Relaxed structures from a DFT study of the Σ41 (443)[1-10] symmetric tilt grain boundary in CsCl-type IrAl

They can include metastable forms and reference structures, such as a clean host or a free molecule. Learned potentials proposed many of the starting structures, and made any amorphous part.

One form of the boundary (50 Al and 50 Ir atoms), relaxed in r2SCAN:
100
Lattice="4.2336 0 0 -2.1168 13.5541 0 0 0 24.4345" pbc="T T T"
Al 1.058 3.003 0.034
Ir -1.058 11.623 0.111
Al 3.175 6.636 0.513
Ir 3.175 1.68 0.648
Al 1.058 10.329 0.875
Ir 1.058 5.309 1.233
Al 1.058 0.392 1.319
Ir -1.058 8.998 1.553
Al 3.175 3.942 2.023
Ir 1.058 12.622 1.963
Al 1.058 7.653 2.333
Ir 1.058 2.634 2.568
Al -1.058 11.35 2.696
Ir 3.175 6.302 3.001
Ir 1.058 10.013 3.384
Ir 1.058 0.118 3.814
Al 3.175 1.655 3.841
Al 1.058 4.839 3.963
Al -1.058 8.729 4.086
Al 1.058 12.366 4.57
Ir 1.058 7.424 4.81
Ir -1.058 11.053 5.186
Ir 1.058 2.362 5.396
Al 3.175 6.176 5.383
Al 3.175 3.517 6.132
Al -1.058 13.438 6.414
Al 1.058 9.912 6.454
Ir -1.058 8.504 6.557
Ir 1.058 5.079 6.701
Ir 3.175 1.226 7.266
Al 3.175 6.312 7.806
Al 1.058 2.633 7.889
Ir -1.058 11.112 7.859
Al 1.058 12.43 8.294
Ir 1.058 7.607 8.356
Ir 3.175 3.963 8.684
Al -1.058 8.911 9.048
Ir 1.058 0.263 9.078
Al 1.058 5.284 9.367
Al 3.175 1.581 9.749
Ir 1.058 10.209 9.737
Ir 3.175 6.582 10.229
Al -1.058 11.531 10.348
Ir 1.058 2.936 10.486
Al 1.058 7.922 10.875
Ir 1.058 12.864 10.964
Al 3.175 4.24 11.24
Al 1.058 0.603 11.643
Ir -1.058 9.217 11.605
Ir 1.058 5.569 11.981
Ir 3.175 1.931 12.328
Al 1.058 10.551 12.251
Al -1.058 6.918 12.73
Ir -1.058 11.874 12.865
Al 1.058 3.225 13.092
Ir 1.058 8.245 13.451
Al 1.058 13.162 13.536
Ir 3.175 4.557 13.77
Ir 1.058 0.932 14.18
Al -1.058 9.612 14.241
Al 1.058 5.901 14.55
Ir 1.058 10.92 14.786
Al 3.175 2.205 14.913
Ir -1.058 7.253 15.219
Ir 1.058 3.541 15.601
Ir 1.058 13.436 16.031
Al -1.058 11.899 16.058
Al 1.058 8.715 16.181
Al 3.175 4.825 16.304
Al 1.058 1.189 16.788
Ir 1.058 6.13 17.027
Ir 3.175 2.501 17.403
Al -1.058 7.378 17.601
Ir 1.058 11.192 17.613
Al -1.058 10.037 18.349
Al 3.175 0.117 18.631
Al 1.058 3.642 18.672
Ir 3.175 5.05 18.775
Ir 1.058 8.475 18.918
Ir -1.058 12.329 19.483
Al -1.058 7.242 20.023
Ir 3.175 2.443 20.076
Al 1.058 10.921 20.106
Al 1.058 1.124 20.511
Ir 1.058 5.947 20.573
Ir -1.058 9.591 20.901
Al 3.175 4.643 21.265
Ir 1.058 13.292 21.295
Al 1.058 8.27 21.584
Ir 1.058 3.345 21.954
Al -1.058 11.973 21.966
Ir -1.058 6.972 22.446
Al 3.175 2.023 22.565
Ir 1.058 10.618 22.703
Al 1.058 5.632 23.092
Ir 1.058 0.69 23.181
Al -1.058 9.314 23.457
Ir 3.175 4.338 23.823
Al 1.058 12.951 23.86
Ir 1.058 7.985 24.198

One form of the boundary (52 Al and 52 Ir atoms), relaxed in r2SCAN:
104
Lattice="4.2336 0 0 -2.1168 13.5541 0 0 0 25.5447" pbc="T T T"
Ir 2.117 12.019 0.041
Al 2.117 7.083 0.294
Ir 2.117 2.084 0.634
Al 0 10.714 0.695
Ir 0 5.759 0.996
Al 0 0.741 1.422
Ir 2.117 9.397 1.357
Al 2.117 4.415 1.799
Ir 0 12.956 1.898
Al 0 8.093 2.051
Ir 0 3.071 2.461
Ir 2.117 6.771 2.815
Ir 0 10.445 3.166
Al 2.117 11.978 3.216
Al 2.117 1.692 3.332
Al 0 5.437 3.651
Al 2.117 9.167 3.925
Ir 2.117 4.176 4.321
Ir 0 7.83 4.516
Ir 0 12.832 4.626
Al 0 0.596 5.243
Al 2.117 6.568 5.637
Al 0 10.452 5.675
Ir 2.117 1.938 5.929
Al 0 3.493 5.91
Ir 2.117 11.769 6.446
Ir 0 8.157 6.951
Al 0 13.147 7.091
Ir 2.117 4.494 7.175
Al 2.117 9.462 7.468
Ir 0 0.903 7.808
Al 0 5.781 7.825
Ir 0 10.799 8.29
Al 2.117 2.227 8.404
Ir 2.117 7.164 8.674
Al 2.117 12.138 8.923
Ir 0 3.523 9.102
Al 0 8.482 9.429
Al 2.117 4.849 9.718
Ir 0 13.439 9.65
Ir 2.117 9.814 10.116
Al 0 1.207 10.318
Ir 0 6.162 10.492
Al 0 11.13 10.837
Ir 2.117 2.527 10.945
Al 2.117 7.489 11.205
Ir 2.117 12.436 11.519
Al 0 3.837 11.613
Ir 0 8.817 11.971
Al 2.117 0.208 12.194
Ir 2.117 5.161 12.29
Al 2.117 10.147 12.723
Ir 0 1.536 12.813
Al 0 6.471 13.066
Ir 0 11.47 13.407
Al 2.117 2.84 13.467
Ir 2.117 7.795 13.769
Ir 0 4.157 14.129
Al 2.117 12.813 14.194
Al 0 9.14 14.571
Ir 2.117 0.598 14.67
Al 2.117 5.461 14.823
Ir 2.117 10.483 15.233
Ir 0 6.783 15.587
Ir 2.117 3.109 15.939
Al 0 1.576 15.988
Al 0 11.862 16.104
Al 2.117 8.117 16.423
Al 0 4.387 16.698
Ir 0 9.378 17.093
Ir 2.117 5.724 17.288
Ir 2.117 0.722 17.399
Al 2.117 12.958 18.016
Al 2.117 3.102 18.448
Al 0 6.986 18.41
Al 2.117 10.061 18.683
Ir 0 11.616 18.701
Ir 0 1.785 19.219
Ir 2.117 5.397 19.723
Al 2.117 0.408 19.863
Ir 0 9.06 19.948
Al 0 4.092 20.241
Al 2.117 7.773 20.598
Ir 2.117 12.652 20.58
Ir 2.117 2.755 21.062
Al 0 11.328 21.176
Ir 0 6.39 21.446
Al 0 1.416 21.695
Ir 2.117 10.031 21.874
Al 2.117 5.072 22.201
Ir 2.117 0.115 22.423
Al 0 8.705 22.49
Ir 0 3.74 22.888
Al 2.117 12.347 23.091
Ir 2.117 7.392 23.264
Al 2.117 2.424 23.609
Ir 0 11.027 23.717
Al 0 6.065 23.977
Ir 0 1.118 24.291
Al 2.117 9.717 24.386
Ir 2.117 4.737 24.743
Al 0 13.346 24.967
Ir 0 8.393 25.062
Al 0 3.407 25.495

One form of the boundary (98 Al and 98 Ir atoms), relaxed in r2SCAN:
196
Lattice="8.4672 0 0 2.1168 13.5541 0 0 0 24.0471" pbc="T T T"
Ir 3.177 11.601 0.072
Ir 7.411 11.616 0.082
Al 3.177 6.64 0.376
Ir 3.177 1.681 0.596
Ir 7.412 1.684 0.604
Al 7.411 6.619 0.568
Al 5.292 10.301 0.851
Al 9.529 10.301 0.851
Al 1.061 0.381 1.245
Al 5.294 0.387 1.247
Ir 1.068 5.31 1.181
Ir 5.286 5.311 1.181
Ir 3.177 8.972 1.508
Ir 7.411 8.983 1.56
Ir 5.293 12.612 1.917
Ir 9.529 12.613 1.917
Al 3.177 3.954 1.956
Al 7.411 3.969 1.972
Al 5.325 7.633 2.346
Al 9.496 7.633 2.345
Ir 1.063 2.632 2.475
Ir 5.291 2.633 2.474
Al 3.177 11.32 2.626
Al 7.411 11.323 2.627
Ir 3.177 6.322 2.896
Ir 7.41 6.272 3.066
Ir 5.304 9.992 3.362
Ir 9.517 9.993 3.362
Ir 1.063 0.114 3.723
Ir 5.292 0.105 3.72
Al 3.178 1.631 3.702
Al 7.408 1.624 3.698
Al 0.976 4.855 3.915
Al 5.376 4.857 3.915
Al 3.177 8.693 4
Al 7.41 8.677 4.209
Al 5.281 12.374 4.518
Al 9.541 12.374 4.519
Ir 5.361 7.41 4.89
Ir 9.457 7.411 4.888
Ir 3.179 11.044 5.088
Ir 7.411 11.059 5.095
Ir 1.039 2.385 5.247
Ir 5.307 2.389 5.244
Al 3.176 6.148 5.248
Al 7.408 3.68 5.917
Al 3.173 3.528 5.973
Al 5.407 9.803 6.338
Al 9.411 9.804 6.341
Al 3.172 13.455 6.274
Al 7.409 13.494 6.271
Ir 3.175 8.523 6.418
Al 7.408 6.647 6.513
Ir 1.125 5.072 6.562
Ir 5.223 5.071 6.562
Ir 3.169 1.237 7.083
Ir 7.411 1.263 7.053
Al 3.174 6.309 7.641
Al 1.047 2.667 7.721
Al 5.301 2.664 7.72
Ir 3.168 11.12 7.673
Ir 7.408 11.146 7.662
Ir 5.356 7.598 7.989
Ir 9.458 7.598 7.99
Al 5.276 12.448 8.092
Al 9.535 12.468 8.085
Ir 3.174 3.965 8.523
Ir 7.407 4 8.452
Al 7.407 8.869 8.662
Al 3.173 8.888 8.849
Ir 1.053 0.282 8.881
Ir 5.293 0.283 8.889
Al 1.019 5.31 9.141
Al 5.328 5.311 9.141
Al 3.173 1.601 9.549
Al 7.406 1.643 9.52
Ir 5.297 10.199 9.471
Ir 9.514 10.202 9.47
Ir 7.407 6.589 9.884
Ir 3.173 6.591 10.036
Al 3.171 11.521 10.133
Al 7.408 11.525 10.13
Ir 1.057 2.956 10.291
Ir 5.289 2.961 10.292
Al 5.313 7.913 10.586
Al 9.5 7.915 10.585
Ir 5.288 12.864 10.731
Ir 9.525 12.875 10.726
Al 7.407 4.284 10.992
Al 3.173 4.258 11.053
Ir 7.407 9.217 11.323
Al 1.052 0.615 11.422
Al 5.294 0.617 11.424
Ir 3.173 9.202 11.366
Ir 1.061 5.59 11.759
Ir 5.285 5.591 11.76
Al 5.291 10.537 11.985
Al 9.522 10.541 11.983
Ir 3.173 1.938 12.106
Ir 7.407 1.953 12.095
Al 7.407 6.915 12.4
Al 3.173 6.935 12.592
Ir 3.172 11.87 12.627
Ir 7.407 11.873 12.62
Al 1.055 3.253 12.875
Al 5.292 3.253 12.875
Ir 5.298 8.243 13.204
Ir 9.516 8.244 13.204
Al 5.29 13.167 13.27
Al 9.523 13.173 13.268
Ir 7.407 4.582 13.531
Ir 3.173 4.571 13.583
Ir 1.055 0.941 13.941
Ir 5.291 0.943 13.941
Al 3.173 9.585 13.996
Al 7.407 9.601 13.979
Al 1.088 5.921 14.369
Al 5.259 5.921 14.37
Ir 5.293 10.921 14.497
Ir 9.521 10.922 14.499
Al 7.407 2.234 14.649
Al 3.173 2.231 14.651
Ir 7.407 7.232 14.92
Ir 3.174 7.282 15.09
Ir 1.067 3.561 15.386
Ir 5.28 3.562 15.385
Al 3.176 11.93 15.721
Al 7.406 11.923 15.725
Ir 5.292 13.449 15.744
Ir 9.521 13.44 15.747
Al 5.208 8.697 15.938
Al 9.607 8.699 15.939
Al 7.407 4.861 16.023
Al 3.174 4.877 16.232
Al 1.043 1.18 16.543
Al 5.303 1.18 16.542
Ir 1.127 6.144 16.912
Ir 5.223 6.144 16.913
Ir 3.173 2.495 17.119
Ir 7.405 2.51 17.112
Al 7.408 7.406 17.271
Ir 5.277 11.165 17.268
Ir 9.545 11.169 17.27
Al 3.176 9.874 17.941
Al 7.411 10.026 17.997
Al 3.175 0.06 18.295
Al 7.412 0.099 18.297
Al 1.173 3.75 18.365
Al 5.177 3.751 18.362
Ir 7.409 5.031 18.441
Al 3.176 6.907 18.537
Ir 5.361 8.484 18.586
Ir 9.459 8.482 18.585
Ir 3.173 12.291 19.077
Ir 7.415 12.317 19.107
Ir 3.176 2.408 19.685
Ir 7.416 2.434 19.697
Al 7.41 7.245 19.665
Al 5.283 10.89 19.744
Al 9.537 10.887 19.745
Ir 1.126 5.957 20.014
Ir 5.228 5.956 20.012
Al 1.049 1.087 20.109
Al 5.308 1.106 20.116
Ir 3.177 9.554 20.475
Ir 7.41 9.589 20.547
Al 3.177 4.685 20.686
Al 7.411 4.666 20.873
Ir 5.291 13.271 20.913
Ir 9.531 13.272 20.904
Al 5.256 8.243 21.164
Al 9.565 8.244 21.164
Ir 1.069 3.352 21.494
Ir 5.287 3.355 21.495
Al 3.178 11.911 21.544
Al 7.41 11.953 21.573
Ir 3.177 6.965 21.908
Ir 7.411 6.963 22.06
Al 3.176 2.03 22.154
Al 7.413 2.034 22.157
Ir 5.295 10.593 22.315
Ir 9.527 10.598 22.314
Al 1.084 5.639 22.609
Al 5.27 5.641 22.609
Ir 1.059 0.679 22.749
Ir 5.296 0.69 22.754
Al 3.177 9.27 23.016
Al 7.411 9.296 23.076
Ir 3.177 4.337 23.346
Ir 7.411 4.352 23.389
Al 5.29 12.938 23.448
Al 9.532 12.94 23.446
Ir 5.299 7.963 23.784
Ir 9.523 7.964 23.783
Al 1.062 3.013 24.006
Al 5.293 3.018 24.009

One form of the boundary (52 Al and 52 Ir atoms), relaxed in r2SCAN:
104
Lattice="4.2336 0 0 -2.1168 13.5541 0 0 0 25.1984" pbc="T T T"
Ir -1.058 11.563 0.197
Ir 3.175 1.642 0.512
Al 3.175 6.603 0.483
Al 1.058 10.223 0.925
Ir 1.058 5.296 1.139
Al 1.058 0.336 1.325
Ir -1.058 8.912 1.624
Al 3.175 3.988 1.776
Ir 1.058 12.557 2.01
Ir 1.058 2.654 2.399
Al 1.058 7.559 2.397
Al -1.058 11.285 2.819
Al 3.175 1.329 2.925
Ir 3.175 6.261 3.027
Ir 1.058 9.91 3.431
Ir 1.058 0.105 3.994
Al 1.058 4.843 4.016
Ir 3.175 3.476 4.213
Al -1.058 8.65 4.231
Al 1.058 12.123 4.619
Ir 1.058 7.313 4.93
Al 3.175 1.174 5.349
Ir -1.058 10.973 5.326
Al 3.175 6.065 5.529
Ir 1.058 2.439 5.9
Al 3.175 3.661 6.674
Ir -1.058 8.492 6.743
Al -1.058 13.413 6.743
Al 1.058 9.935 6.827
Ir 1.058 5.106 7.177
Ir 3.175 1.302 7.728
Al 3.175 6.341 8.053
Ir -1.058 11.17 8.07
Al 1.058 2.697 8.356
Ir 1.058 7.646 8.638
Al 1.058 12.475 8.626
Ir 3.175 4.007 9.148
Al -1.058 8.939 9.258
Ir 1.058 0.324 9.466
Al 1.058 5.349 9.752
Ir 1.058 10.25 9.98
Al 3.175 1.642 10.233
Ir 3.175 6.628 10.543
Al -1.058 11.572 10.571
Ir 1.058 2.994 10.94
Al 1.058 7.955 11.156
Ir 1.058 12.903 11.321
Al 3.175 4.315 11.684
Ir -1.058 9.254 11.846
Al 1.058 0.667 12.018
Ir 1.058 5.627 12.366
Al 1.058 10.575 12.5
Ir 3.175 1.991 12.797
Al -1.058 6.951 13.082
Ir -1.058 11.912 13.111
Al 1.058 3.331 13.524
Ir 1.058 8.258 13.738
Al 1.058 13.219 13.924
Ir 3.175 4.642 14.224
Al -1.058 9.566 14.376
Ir 1.058 0.997 14.609
Al 1.058 5.995 14.996
Ir 1.058 10.9 14.998
Al 3.175 2.269 15.418
Al -1.058 12.225 15.524
Ir -1.058 7.293 15.626
Ir 1.058 3.645 16.03
Al 1.058 8.711 16.615
Ir 1.058 13.449 16.593
Al 3.175 4.904 16.83
Ir -1.058 10.078 16.813
Al 1.058 1.431 17.218
Ir 1.058 6.242 17.529
Ir 3.175 2.581 17.925
Al -1.058 12.38 17.949
Al -1.058 7.489 18.128
Ir 1.058 11.115 18.5
Al 3.175 0.141 19.343
Ir 3.175 5.062 19.342
Al -1.058 9.893 19.273
Al 1.058 3.619 19.426
Ir 1.058 8.448 19.777
Ir -1.058 12.252 20.327
Ir 3.175 2.384 20.669
Al -1.058 7.213 20.652
Al 1.058 10.857 20.955
Al 1.058 1.079 21.226
Ir 1.058 5.908 21.237
Ir -1.058 9.548 21.747
Al 3.175 4.615 21.857
Ir 1.058 13.23 22.065
Al 1.058 8.205 22.351
Ir 1.058 3.304 22.579
Al -1.058 11.912 22.832
Ir -1.058 6.927 23.142
Al 3.175 1.982 23.17
Ir 1.058 10.56 23.539
Al 1.058 5.6 23.755
Ir 1.058 0.651 23.92
Al -1.058 9.239 24.283
Ir 3.175 4.3 24.445
Al 1.058 12.887 24.617
Ir 1.058 7.927 24.965
Al 1.058 2.979 25.099

The cleaved cell (50 Al and 50 Ir atoms), relaxed in r2SCAN with forces of up to 0.11 eV/Å left:
100
Lattice="4.2336 0 0 -2.1168 13.5541 0 0 0 37.4345" pbc="T T F"
Ir 1.059 2.283 6.568
Al 3.176 3.593 6.949
Ir -1.058 8.692 7.471
Al -1.058 13.48 7.47
Ir 1.059 4.919 7.825
Al 1.059 9.932 7.88
Ir 3.176 1.234 8.191
Al 3.176 6.301 8.285
Ir -1.058 11.213 8.683
Al 1.059 2.612 8.909
Ir 1.059 7.547 9.146
Al 1.059 12.489 9.162
Ir 3.176 3.965 9.625
Al -1.058 8.87 9.861
Ir 1.059 0.269 10.047
Al 1.059 5.275 10.266
Ir 1.059 10.203 10.562
Al 3.176 1.592 10.665
Ir 3.176 6.57 11.01
Al -1.058 11.515 11.198
Ir 1.059 2.93 11.438
Al 1.059 7.903 11.677
Ir 1.059 12.838 11.868
Al 3.176 4.252 12.122
Ir -1.058 9.212 12.432
Al 1.059 0.588 12.567
Ir 1.059 5.572 12.845
Al 1.059 10.533 13.117
Ir 3.176 1.921 13.24
Al -1.058 6.916 13.539
Ir -1.058 11.849 13.746
Al 1.059 3.224 13.994
Ir 1.059 8.234 14.287
Al 1.059 13.148 14.424
Ir 3.176 4.566 14.643
Ir 1.059 0.917 15.082
Al -1.058 9.593 15.086
Al 1.059 5.906 15.412
Ir 1.059 10.902 15.658
Al 3.176 2.203 15.799
Ir -1.058 7.249 16.067
Ir 1.059 3.548 16.479
Al -1.058 11.896 16.897
Ir 1.059 13.428 16.917
Al 1.059 8.708 17.038
Al 3.176 4.83 17.174
Al 1.059 1.189 17.68
Ir 1.059 6.143 17.889
Ir 3.176 2.509 18.272
Al -1.058 7.382 18.457
Ir 1.059 11.193 18.489
Al -1.058 10.038 19.224
Al 3.176 0.12 19.511
Al 1.059 3.627 19.586
Ir 3.176 5.049 19.643
Ir 1.059 8.479 19.79
Ir -1.058 12.329 20.36
Al -1.058 7.249 20.887
Ir 3.176 2.443 20.952
Al 1.059 10.92 20.985
Al 1.059 1.124 21.388
Ir 1.059 5.958 21.44
Ir -1.058 9.598 21.78
Al 3.176 4.651 22.134
Ir 1.059 13.292 22.171
Al 1.059 8.281 22.457
Ir 1.059 3.351 22.818
Al -1.058 11.974 22.848
Ir -1.058 6.982 23.315
Al 3.176 2.03 23.426
Ir 1.059 10.62 23.588
Al 1.059 5.64 23.941
Ir 1.059 0.696 24.056
Al -1.058 9.321 24.356
Ir 3.176 4.34 24.687
Al 1.059 12.952 24.735
Ir 1.059 7.99 25.071
Al 1.059 3.009 25.341
Ir -1.058 11.63 25.431
Al 3.176 6.651 25.823
Ir 3.176 1.684 25.952
Al 1.059 10.316 26.223
Ir 1.059 5.322 26.492
Al 1.059 0.392 26.629
Ir -1.058 8.997 26.891
Ir 1.059 12.632 27.277
Al 3.176 3.965 27.368
Al 1.059 7.664 27.629
Ir 1.059 2.685 27.87
Al -1.058 11.322 28.011
Ir 3.176 6.313 28.293
Al 3.176 1.461 28.682
Ir 1.059 9.963 28.74
Al 1.059 4.96 29.048
Ir 1.059 0.08 29.074
Al -1.058 8.78 29.568
Al 1.059 12.37 29.931
Ir 1.059 7.274 30.076
Ir -1.058 11.15 30.399
Al 3.176 6.453 30.867

The cleaved cell (50 Al and 50 Ir atoms), relaxed in r2SCAN with forces of up to 0.11 eV/Å left:
100
Lattice="4.2336 0 0 -2.1168 13.5541 0 0 0 37.4345" pbc="T T F"
Ir 1.059 2.373 6.118
Al 3.176 3.685 6.473
Al 1.059 0.03 7.051
Ir 1.059 4.913 7.379
Ir 3.176 1.286 7.742
Al 3.176 6.291 7.85
Ir -1.058 11.326 8.292
Al 1.059 2.634 8.474
Ir 1.059 7.495 8.731
Al 1.059 12.487 8.738
Ir 3.176 3.959 9.195
Al -1.058 8.879 9.162
Ir 1.059 0.32 9.612
Al 1.059 5.274 9.831
Ir 1.059 10.153 10.015
Al 3.176 1.605 10.229
Ir 3.176 6.572 10.569
Al -1.058 11.497 10.728
Ir 1.059 2.941 11.004
Al 1.059 7.907 11.202
Ir 1.059 12.843 11.393
Al 3.176 4.264 11.677
Ir -1.058 9.195 11.922
Al 1.059 0.588 12.119
Ir 1.059 5.576 12.402
Al 1.059 10.521 12.575
Ir 3.176 1.925 12.796
Al -1.058 6.922 13.075
Ir -1.058 11.841 13.265
Al 1.059 3.227 13.548
Ir 1.059 8.236 13.811
Al 1.059 13.142 13.948
Ir 3.176 4.566 14.199
Ir 1.059 0.911 14.625
Al -1.058 9.59 14.573
Al 1.059 5.91 14.955
Ir 1.059 10.901 15.164
Al 3.176 2.2 15.344
Ir -1.058 7.256 15.601
Ir 1.059 3.545 16.032
Al -1.058 11.894 16.395
Ir 1.059 13.422 16.442
Al 1.059 8.717 16.558
Al 3.176 4.834 16.717
Al 1.059 1.176 17.22
Ir 1.059 6.146 17.427
Ir 3.176 2.502 17.815
Al -1.058 7.388 17.991
Ir 1.059 11.186 18.004
Al -1.058 10.041 18.739
Al 3.176 0.12 19.035
Al 1.059 3.629 19.111
Ir 3.176 5.05 19.181
Ir 1.059 8.478 19.318
Ir -1.058 12.337 19.879
Al -1.058 7.248 20.42
Ir 3.176 2.452 20.495
Al 1.059 10.922 20.497
Al 1.059 1.131 20.92
Ir 1.059 5.957 20.978
Ir -1.058 9.602 21.295
Al 3.176 4.653 21.675
Ir 1.059 13.299 21.695
Al 1.059 8.281 21.98
Ir 1.059 3.356 22.366
Al -1.058 11.983 22.366
Ir -1.058 6.982 22.85
Al 3.176 2.034 22.968
Ir 1.059 10.626 23.094
Al 1.059 5.643 23.482
Ir 1.059 0.7 23.592
Al -1.058 9.324 23.857
Ir 3.176 4.346 24.236
Al 1.059 12.959 24.26
Ir 1.059 7.991 24.6
Al 1.059 3.01 24.887
Ir -1.058 11.632 24.945
Al 3.176 6.654 25.372
Ir 3.176 1.68 25.495
Al 1.059 10.328 25.682
Ir 1.059 5.333 26.043
Al 1.059 0.392 26.182
Ir -1.058 9.013 26.393
Ir 1.059 12.621 26.792
Al 3.176 3.956 26.902
Al 1.059 7.665 27.186
Ir 1.059 2.685 27.414
Al -1.058 11.351 27.536
Ir 3.176 6.308 27.871
Al 3.176 1.445 28.238
Ir 1.059 10.016 28.199
Ir 1.059 0.049 28.63
Al 1.059 4.942 28.593
Al -1.058 8.729 28.938
Al 1.059 12.403 29.499
Ir 1.059 7.28 29.679
Ir -1.058 11.035 29.979
Al 3.176 6.32 30.433
Al 1.059 9.795 30.874
Ir -1.058 8.576 31.317
